Relaxed surfaces of Bi2LiY (P4/nmm)

Miller indices refer to the conventional cell with roughly a = 4.5 Å, c = 10.7 Å. A slab's termination, or an adsorbate's site, needn't be the most stable one. Unless it was free, the lattice is the bulk crystal's, which may come from another functional.

A (102) slab (16 Bi, 8 Li and 8 Y atoms), relaxed in r2SCAN:
32
Lattice="4.4308 0 0 0 13.9423 0 0 0 27.2724" pbc="T T F"
Bi 3.323 12.696 7.161
Li 3.323 5.841 7.578
Bi 3.323 3.109 8.153
Y 3.323 9.569 8.166
Bi 1.108 7.433 8.601
Bi 1.108 11.884 9.122
Li 1.108 4.568 9.244
Y 1.108 1.107 9.28
Li 3.323 3.343 10.989
Y 3.323 6.955 11.14
Bi 3.323 10.429 11.168
Bi 3.323 0.538 11.649
Bi 1.108 4.812 12.151
Bi 1.108 9.014 12.724
Li 1.108 2.006 12.763
Y 1.108 12.352 12.797
Li 3.323 0.672 14.51
Y 3.323 4.268 14.476
Bi 3.323 7.607 14.548
Bi 3.323 11.808 15.122
Bi 1.108 2.14 15.623
Bi 1.108 6.191 16.105
Y 1.108 9.665 16.133
Li 1.108 13.277 16.284
Y 3.323 1.571 17.992
Li 3.323 12.052 18.028
Bi 3.323 4.737 18.15
Bi 3.323 9.188 18.671
Y 1.108 7.051 19.106
Bi 1.108 13.512 19.12
Li 1.108 10.779 19.694
Bi 1.108 3.924 20.112

A (112) slab (16 Bi, 8 Li and 8 Y atoms), relaxed in r2SCAN:
32
Lattice="6.266 0 0 0 12.4549 0 0 0 24.3062" pbc="T T F"
Bi 0 5.411 7.655
Bi 1.597 9.187 7.902
Bi 4.669 9.187 7.902
Li 1.429 3.013 8.11
Li 4.837 3.013 8.11
Bi 0 0.509 8.332
Y 3.133 6.213 8.38
Y 3.133 11.996 8.45
Bi 3.133 3.711 10.292
Li 1.522 1.426 10.726
Li 4.744 1.426 10.726
Y 0 10.644 10.697
Y 0 4.779 10.828
Bi 1.56 7.783 10.759
Bi 4.706 7.783 10.759
Bi 3.133 11.584 11.408
Bi 0 2.293 12.898
Bi 1.573 6.094 13.547
Bi 4.693 6.094 13.547
Y 3.133 9.097 13.478
Y 3.133 3.233 13.609
Li 1.611 12.451 13.581
Li 4.655 12.451 13.581
Bi 0 10.165 14.014
Y 0 1.88 15.856
Y 0 7.664 15.926
Bi 3.133 0.912 15.974
Li 1.704 10.863 16.196
Li 4.562 10.863 16.196
Bi 1.536 4.689 16.404
Bi 4.73 4.689 16.404
Bi 3.133 8.466 16.651

A (103) slab (16 Bi, 8 Li and 8 Y atoms), relaxed in r2SCAN:
32
Lattice="4.4308 0 0 0 17.104 0 0 0 25.0892" pbc="T T F"
Li 3.323 2.102 7.512
Bi 1.108 11.126 7.564
Bi 3.323 16.371 7.61
Bi 3.323 9.216 8.421
Y 1.108 14.295 8.507
Bi 1.108 3.516 8.838
Y 3.323 5.739 8.851
Li 1.108 0.546 8.961
Bi 1.108 7.666 10.401
Bi 3.323 13.186 10.478
Li 3.323 16.107 10.491
Y 1.108 10.842 10.867
Y 3.323 2.515 11.249
Bi 1.108 0.212 11.895
Bi 3.323 6.013 11.912
Li 1.108 14.445 11.875
Bi 1.108 4.092 13.178
Bi 3.323 9.893 13.194
Li 3.323 12.763 13.215
Y 1.108 7.589 13.84
Y 3.323 16.367 14.223
Li 1.108 11.102 14.598
Bi 1.108 14.022 14.611
Bi 3.323 2.439 14.688
Li 3.323 9.559 16.128
Y 1.108 4.366 16.239
Bi 3.323 6.588 16.251
Y 3.323 12.914 16.582
Bi 1.108 0.889 16.668
Bi 1.108 10.837 17.479
Bi 3.323 16.082 17.525
Li 1.108 8.003 17.577

A (111) slab (16 Bi, 8 Li and 8 Y atoms), relaxed in r2SCAN:
32
Lattice="6.266 0 0 3.133 11.2106 0 0 0 27.3327" pbc="T T F"
Li 1.505 4.085 7.787
Bi 6.297 1.855 8.565
Y 3.168 0.971 8.856
Bi 4.74 9.308 8.966
Bi 7.799 9.281 8.958
Bi 3.115 5.513 9.53
Y 6.252 6.525 10.183
Li 4.75 3.37 10.618
Li 1.539 3.345 10.692
Y 6.295 0.149 11.341
Bi 3.158 1.211 11.817
Bi 4.692 8.605 12.1
Bi 7.844 8.61 12.095
Bi 6.246 4.683 12.696
Y 3.109 5.725 12.857
Li 1.526 2.539 13.662
Li 4.74 2.542 13.671
Y 6.29 10.567 14.475
Bi 6.286 0.399 14.637
Bi 4.707 7.687 15.233
Bi 7.821 7.682 15.237
Bi 3.108 3.87 15.515
Y 6.237 4.932 15.992
Li 4.727 1.737 16.64
Li 1.516 1.711 16.714
Y 3.148 9.767 17.15
Bi 6.284 10.779 17.803
Bi 4.659 6.984 18.367
Bi 7.866 7.011 18.375
Y 3.098 4.111 18.476
Bi 6.235 3.226 18.768
Li 4.761 0.997 19.546
